Relaxed structures: P-3m1 HfTe2(0001) on R-3m CuRhO2(10-14)

6 cells of HfTe2(0001) on 4 of CuRhO2(10-14), with [1-100] along [20-2-1]; the film is strained by +3.3% and −2.3% in the plane and −0.3% along its normal. The learned potential PET-MAD placed the film on the substrate, for up to three pairs of terminations. DFT then relaxed up to 6 Å on each side of the interface, with the rest of the substrate held and the rest of the film rigid, and the same atoms of each slab alone.

The interface (40 Cu, 12 Hf, 80 O, 40 Rh and 24 Te atoms), relaxed in r2SCAN+rVV10:
196
Lattice="0 6.7063 0 -12.2877 0 0 0 0 48" pbc="T T F"
O -9.219 3.309 6.963
O -6.147 3.309 6.963
O -3.075 3.309 6.963
O -0.003 3.309 6.963
Rh -10.756 3.411 8.055
Rh -7.684 3.411 8.055
Rh -4.612 3.411 8.055
Rh -1.54 3.411 8.055
Cu -10.754 1.103 8.649
Cu -7.682 1.103 8.649
Cu -4.61 1.103 8.649
Cu -1.538 1.103 8.649
O -10.753 6.052 9.081
O -7.681 6.052 9.081
O -4.609 6.052 9.081
O -1.537 6.052 9.081
O -9.219 3.777 9.392
O -6.147 3.777 9.392
O -3.075 3.777 9.392
O -0.003 3.777 9.392
Rh -9.217 5.554 10.262
Rh -6.145 5.554 10.262
Rh -3.073 5.554 10.262
Rh -0.001 5.554 10.262
Cu -9.22 2.244 10.397
Cu -6.148 2.244 10.397
Cu -3.076 2.244 10.397
Cu -0.004 2.244 10.397
O -9.216 0.627 11.288
O -6.144 0.627 11.288
O -3.072 0.627 11.288
O 0 0.627 11.288
O -10.752 5.114 11.584
O -7.68 5.114 11.584
O -4.608 5.114 11.584
O -1.536 5.114 11.584
Rh -10.752 0.21 12.548
Rh -7.68 0.21 12.548
Rh -4.608 0.21 12.548
Rh -1.536 0.21 12.548
Cu -10.752 3.563 12.548
Cu -7.68 3.563 12.548
Cu -4.608 3.563 12.548
Cu -1.536 3.563 12.548
O -10.752 2.011 13.515
O -7.68 2.011 13.515
O -4.608 2.011 13.515
O -1.536 2.011 13.515
O -9.216 6.521 13.839
O -6.144 6.521 13.839
O -3.072 6.521 13.839
O 0 6.521 13.839
Rh -9.216 1.617 14.806
Rh -6.144 1.617 14.806
Rh -3.072 1.617 14.806
Rh 0 1.617 14.806
Cu -9.216 4.97 14.806
Cu -6.144 4.97 14.806
Cu -3.072 4.97 14.806
Cu 0 4.97 14.806
O -9.216 3.418 15.773
O -6.144 3.418 15.773
O -3.072 3.418 15.773
O 0 3.418 15.773
O -10.752 1.222 16.097
O -7.68 1.222 16.097
O -4.608 1.222 16.097
O -1.536 1.222 16.097
Rh -10.752 3.024 17.064
Rh -7.68 3.024 17.064
Rh -4.608 3.024 17.064
Rh -1.536 3.024 17.064
Cu -10.752 6.377 17.064
Cu -7.68 6.377 17.064
Cu -4.608 6.377 17.064
Cu -1.536 6.377 17.064
O -10.752 4.825 18.031
O -7.68 4.825 18.031
O -4.608 4.825 18.031
O -1.536 4.825 18.031
O -9.216 2.629 18.355
O -6.144 2.629 18.355
O -3.072 2.629 18.355
O 0 2.629 18.355
Cu -9.216 1.078 19.322
Cu -6.144 1.078 19.322
Cu -3.072 1.078 19.322
Cu 0 1.078 19.322
Rh -9.216 4.431 19.322
Rh -6.144 4.431 19.322
Rh -3.072 4.431 19.322
Rh 0 4.431 19.322
O -9.216 6.233 20.288
O -6.144 6.233 20.288
O -3.072 6.233 20.288
O 0 6.233 20.288
O -10.752 4.036 20.612
O -7.68 4.036 20.612
O -4.608 4.036 20.612
O -1.536 4.036 20.612
Cu -10.752 2.485 21.579
Cu -7.68 2.485 21.579
Cu -4.608 2.485 21.579
Cu -1.536 2.485 21.579
Rh -10.752 5.838 21.579
Rh -7.68 5.838 21.579
Rh -4.608 5.838 21.579
Rh -1.536 5.838 21.579
O -10.752 0.933 22.546
O -7.68 0.933 22.546
O -4.608 0.933 22.546
O -1.536 0.933 22.546
O -9.216 5.444 22.87
O -6.144 5.444 22.87
O -3.072 5.444 22.87
O 0 5.444 22.87
Rh -6.146 0.543 23.836
Rh -3.078 0.533 23.825
Rh 0.001 0.539 23.824
Rh -9.211 0.553 23.836
Cu -3.08 3.888 23.842
Cu -0.017 3.892 23.839
Cu -9.202 3.904 23.855
Cu -6.138 3.896 23.854
O -6.138 2.346 24.818
O -3.091 2.33 24.794
O -0.009 2.338 24.787
O -9.21 2.36 24.816
O -7.678 0.125 25.105
O -4.613 0.112 25.091
O -1.539 0.069 25.063
O -10.746 0.151 25.096
Cu -4.57 5.234 26.012
Cu -1.505 5.168 25.968
Cu -10.77 5.283 26.032
Rh -1.545 1.845 26.077
Rh -10.761 1.923 26.112
Rh -7.682 1.915 26.138
Rh -4.602 1.882 26.126
Cu -7.711 5.236 26.052
O -1.499 3.592 26.95
O -10.818 3.741 27.02
O -4.534 3.674 26.974
O -7.742 3.677 27.05
O -0.03 1.346 27.241
O -9.217 1.428 27.296
O -6.143 1.412 27.349
O -3.064 1.364 27.3
Cu -6.14 6.347 27.821
Cu -2.965 6.302 27.804
Cu -0.111 6.32 27.82
Cu -9.144 6.387 27.81
Rh -2.979 3.94 28.23
Rh -6.109 3.985 28.235
Rh -0.095 3.977 28.296
Rh -9.266 4.085 28.326
O -4.521 4.369 29.42
O -7.597 4.375 29.504
O -10.988 4.797 29.536
Te -11.082 1.999 29.67
O -1.48 4.034 29.899
Te -2.008 0.387 30.435
Te -9.268 0.153 30.888
Te -5.858 0.055 31.047
Te -4.332 3.482 31.234
Hf -10.503 4.375 31.339
Te -7.828 3.594 31.393
Hf -1.758 4.537 31.701
Hf -12.017 1.134 32.161
Hf -3.669 1.015 32.627
Hf -7.644 1.156 33.023
Hf -5.854 4.842 33.173
Te -11.961 5.48 33.557
Te -10.041 2.432 33.829
Te -1.558 2.429 33.867
Te -3.417 5.624 34.357
Te -5.534 2.348 34.497
Te -7.988 5.723 34.666
Te -9.769 0.084 37.664
Te -5.673 0.084 37.664
Te -1.578 0.084 37.664
Te -11.817 3.437 37.664
Te -7.721 3.437 37.664
Te -3.626 3.437 37.664
Hf -11.816 1.16 39.403
Hf -7.72 1.16 39.403
Hf -3.624 1.16 39.403
Hf -9.768 4.513 39.403
Hf -5.672 4.513 39.403
Hf -1.576 4.513 39.403
Te -9.769 2.245 41.148
Te -5.673 2.245 41.148
Te -1.577 2.245 41.148
Te -11.817 5.598 41.148
Te -7.721 5.598 41.148
Te -3.625 5.598 41.148

The strained slab of P-3m1 HfTe2(0001) alone (12 Hf and 24 Te atoms), relaxed in r2SCAN+rVV10:
36
Lattice="0 6.7063 0 -12.2877 0 0 0 0 24" pbc="T T F"
Te -9.838 0.17 6.865
Te -5.742 0.171 6.866
Te -1.646 0.169 6.866
Te -11.886 3.523 6.864
Te -7.79 3.524 6.866
Te -3.693 3.523 6.865
Hf -11.883 1.245 8.609
Hf -7.788 1.245 8.608
Hf -3.691 1.245 8.608
Hf -9.834 4.599 8.608
Hf -5.738 4.598 8.609
Hf -1.642 4.597 8.609
Te -9.837 2.334 10.348
Te -5.741 2.334 10.348
Te -1.645 2.332 10.349
Te -11.886 5.688 10.348
Te -7.789 5.687 10.348
Te -3.693 5.688 10.348
Te -9.826 0.042 13.652
Te -5.73 0.042 13.652
Te -1.634 0.042 13.652
Te -11.874 3.395 13.652
Te -7.778 3.395 13.652
Te -3.682 3.395 13.652
Hf -11.873 1.119 15.39
Hf -7.777 1.119 15.39
Hf -3.681 1.119 15.39
Hf -9.825 4.472 15.39
Hf -5.729 4.472 15.39
Hf -1.633 4.472 15.39
Te -9.825 2.204 17.136
Te -5.729 2.204 17.136
Te -1.633 2.204 17.136
Te -11.873 5.557 17.136
Te -7.777 5.557 17.136
Te -3.681 5.557 17.136
